Relaxed point defects in Ca3GeH2 (Cmcm)

Each is one defect in a periodic cell, named by the atoms that it adds and removes. Nearby atoms may have rearranged, and its site needn't be the most stable one. Unless it was free, the lattice is the bulk crystal's, which may come from another functional.

Na in place of one Ca atom (Ca23Ge8H16Na, charge +1), relaxed in r2SCAN:
48
Lattice="0 0 9.887 -8.7058 0 4.9435 0 -11.3627 0" pbc="T T T"
H -0.162 -4.76 0.573
Ca -1.459 -6.884 1.208
Ge -0.224 -3.253 1.232
H -2.914 -5.687 2.464
H -1.248 -0.062 2.452
Ca -5.79 -10.293 3.703
Ca -2.266 -9.839 3.699
Ca -4.163 -7.106 3.711
Ca -1.976 -4.148 3.742
Ge -4.525 -2.365 3.719
H -1.241 -11.355 4.933
H -7.293 -0.056 4.936
H -3.058 -5.661 4.975
Ca -6.201 -1.531 6.142
Ca -8.536 -10.053 6.199
Ge -4.046 -9.231 6.161
Na -6.663 -7.455 6.188
Ca -1.427 -6.753 6.178
Ge -0.146 -3.483 6.183
Ca -2.789 -0.973 6.19
Ca -4.204 -4.244 6.276
H -5.698 -5.678 7.073
H -1.265 -11.276 7.411
H -2.943 -5.64 7.423
H -7.289 -0.1 7.416
Ca -4.329 -6.99 8.508
Ca -7.192 -4.783 8.582
Ca -5.75 -10.352 8.654
Ca -2.275 -9.745 8.663
Ge -8.493 -7.902 8.667
Ca -1.907 -4.145 8.682
Ge -4.44 -2.237 8.656
Ca -8.653 -1.332 8.696
H -5.661 -5.764 9.844
H -1.264 -11.303 9.899
H -2.951 -5.702 9.865
H -7.273 -0.079 9.889
Ca -8.578 -10.058 11.096
Ge -4.094 -9.147 11.125
Ca -6.648 -7.294 11.145
Ca -4.352 -4.464 11.119
Ca -6.267 -1.618 11.121
Ca -2.831 -1.05 11.084
H -7.27 -0.044 12.334
H -5.606 -5.786 12.485
Ca -7.207 -4.646 13.533
Ca -8.701 -1.241 13.545
Ge -8.439 -7.868 13.579

Na in place of one Ca atom (Ca23Ge8H16Na, charge +3), loosely relaxed in r2SCAN:
48
Lattice="0 0 9.887 -8.7058 0 4.9435 0 -11.3627 0" pbc="T T T"
H -0.156 -4.764 0.578
Ca -1.462 -6.847 1.199
Ge -0.234 -3.263 1.236
H -1.244 -0.095 2.44
H -2.901 -5.69 2.474
Ca -5.802 -10.312 3.69
Ca -2.301 -9.919 3.656
Ca -4.159 -7.1 3.702
Ca -1.987 -4.123 3.739
Ge -4.536 -2.339 3.714
H -7.281 -0.041 4.944
H -1.247 -0.006 4.921
H -3.048 -5.662 4.972
Na -6.642 -7.438 6.138
Ca -6.236 -1.572 6.131
Ca -8.569 -10.081 6.192
Ge -3.97 -9.188 6.152
Ca -1.395 -6.655 6.208
Ge -0.165 -3.486 6.185
Ca -2.759 -1.028 6.17
Ca -4.216 -4.266 6.257
H -5.731 -5.682 7.098
H -1.284 -11.293 7.41
H -2.937 -5.613 7.438
H -7.263 -0.075 7.411
Ca -4.316 -6.955 8.518
Ca -7.217 -4.744 8.588
Ca -5.739 -10.401 8.702
Ca -2.257 -9.76 8.664
Ge -8.533 -7.925 8.671
Ca -1.914 -4.105 8.686
Ge -4.49 -2.234 8.65
Ca -8.633 -1.334 8.689
H -5.677 -5.756 9.833
H -1.282 -11.323 9.894
H -2.943 -5.683 9.856
H -7.264 -0.085 9.906
Ca -8.591 -10.091 11.097
Ge -4.063 -9.095 11.111
Ca -4.341 -4.474 11.135
Ca -6.292 -1.651 11.143
Ca -2.816 -1.093 11.079
Ca -6.637 -7.264 11.16
H -7.271 -0.046 12.327
H -5.607 -5.774 12.509
Ca -7.203 -4.613 13.545
Ge -8.407 -7.893 13.587
Ca -8.692 -1.237 13.551

Na in place of one Ca atom (Ca23Ge8H16Na, atomic moments summing to 0.4 μB), relaxed in r2SCAN:
48
Lattice="0 0 9.887 -8.7058 0 4.9435 0 -11.3627 0" pbc="T T T"
Ca -1.441 -6.67 1.198
Ge -0.251 -3.401 1.243
H -1.318 -11.297 2.448
H -3.001 -5.65 2.483
Ca -5.852 -10.323 3.678
Ca -2.415 -9.838 3.662
Ca -4.342 -6.963 3.746
Ca -2.009 -4.073 3.719
Ge -4.518 -2.202 3.712
Ca -0.045 -1.282 3.693
H -1.353 -11.31 4.931
H -5.69 -5.682 4.927
H -3.003 -5.637 4.951
H -7.336 -0.027 4.954
Na -6.667 -7.241 6.137
Ca -8.619 -10.017 6.171
Ge -4.081 -9.157 6.177
Ca -1.482 -6.671 6.226
Ca -4.443 -4.406 6.18
Ge -0.192 -3.451 6.19
Ca -6.338 -1.591 6.166
Ca -2.852 -1.059 6.185
H -1.358 -11.319 7.436
H -5.717 -5.72 7.434
H -3.027 -5.615 7.417
H -7.328 -0.015 7.406
Ca -4.32 -6.959 8.62
Ca -7.238 -4.65 8.616
Ca -2.008 -4.07 8.636
Ge -4.542 -2.22 8.65
Ca -5.795 -10.388 8.692
Ca -2.352 -9.767 8.693
Ge -8.583 -7.936 8.68
Ca -0.047 -1.286 8.668
H -1.323 -11.291 9.908
H -5.744 -5.755 9.885
H -3.013 -5.633 9.872
H -7.352 -0.072 9.893
Ca -8.65 -10.105 11.137
Ge -4.222 -9.13 11.117
Ca -4.42 -4.418 11.128
Ca -6.334 -1.611 11.128
Ca -2.832 -1.079 11.119
Ca -6.737 -7.272 11.158
H -5.718 -5.736 12.366
H -7.357 -0.071 12.36
Ge -8.556 -7.918 13.561
Ca -7.256 -4.698 13.639

Na in place of one Ca atom (Ca23Ge8H16Na, charge +2, atomic moments summing to 0.4 μB), loosely relaxed in r2SCAN:
48
Lattice="0 0 9.887 -8.7058 0 4.9435 0 -11.3627 0" pbc="T T T"
H -0.161 -4.765 0.572
Ca -1.473 -6.883 1.166
Ge -0.227 -3.264 1.237
H -1.247 -0.093 2.438
H -2.891 -5.695 2.466
Ca -5.803 -10.301 3.673
Ca -2.316 -9.924 3.661
Ca -4.152 -7.108 3.695
Ca -1.983 -4.125 3.741
Ge -4.529 -2.355 3.717
H -7.283 -0.049 4.939
H -1.249 -0.005 4.93
H -3.041 -5.666 4.973
Na -6.639 -7.44 6.138
Ca -6.214 -1.56 6.131
Ca -8.567 -10.08 6.191
Ge -4.008 -9.191 6.152
Ca -1.399 -6.673 6.222
Ge -0.159 -3.486 6.187
Ca -2.772 -1.035 6.194
Ca -4.225 -4.268 6.268
H -5.719 -5.703 7.118
H -1.273 -11.283 7.406
H -2.943 -5.622 7.434
H -7.268 -0.085 7.413
Ca -4.294 -6.972 8.531
Ca -7.172 -4.712 8.608
Ge -4.471 -2.25 8.648
Ca -5.693 -10.442 8.694
Ca -2.248 -9.741 8.67
Ge -8.533 -7.934 8.673
Ca -1.921 -4.115 8.685
Ca -8.642 -1.341 8.686
H -5.673 -5.781 9.848
H -1.27 -11.322 9.892
H -2.949 -5.682 9.864
H -7.265 -0.101 9.892
Ca -8.559 -10.099 11.094
Ge -4.081 -9.139 11.113
Ca -4.346 -4.467 11.13
Ca -6.281 -1.651 11.13
Ca -2.836 -1.079 11.071
Ca -6.623 -7.309 11.174
H -7.273 -0.067 12.33
H -5.598 -5.782 12.493
Ca -7.209 -4.639 13.532
Ge -8.415 -7.885 13.583
Ca -8.696 -1.247 13.55
